Relaxed structures from a DFT study of the gas-phase oxygen transfer Ni(PF3)3 + N2O → NiO(PF3)3 + N2

They can include metastable forms and fragments. Learned potentials proposed many of the starting structures.

A free molecule (9 F, 1 Ni, 1 O and 3 P atoms, triplet), relaxed in ωB97X-D3(BJ):
14
pbc="F F F"
Ni 0.316 -0.767 -0.128
F 0.475 2.184 -1.505
P 1.113 0.759 -1.443
F 1.145 0.451 -2.968
F 2.601 1.178 -1.243
F 0.269 1.496 2.222
P 0.637 0.02 1.865
F 2.091 0.002 2.42
F -0.09 -0.694 3.043
F -2.386 0.302 -1.535
P -1.827 -0.612 -0.398
F -2.718 -0.098 0.778
F -2.608 -1.913 -0.734
O 0.982 -2.31 -0.373

A free molecule (9 F, 1 Ni, 1 O and 3 P atoms, triplet), relaxed in ωB97X-V:
14
pbc="F F F"
Ni 0.3 -0.722 -0.125
F 0.473 2.2 -1.604
P 1.117 0.785 -1.464
F 1.202 0.418 -2.972
F 2.593 1.223 -1.23
F 0.369 1.509 2.282
P 0.648 0.024 1.887
F 2.094 -0.096 2.444
F -0.125 -0.674 3.044
F -2.438 0.275 -1.537
P -1.852 -0.615 -0.397
F -2.76 -0.126 0.776
F -2.591 -1.941 -0.728
O 0.969 -2.259 -0.374
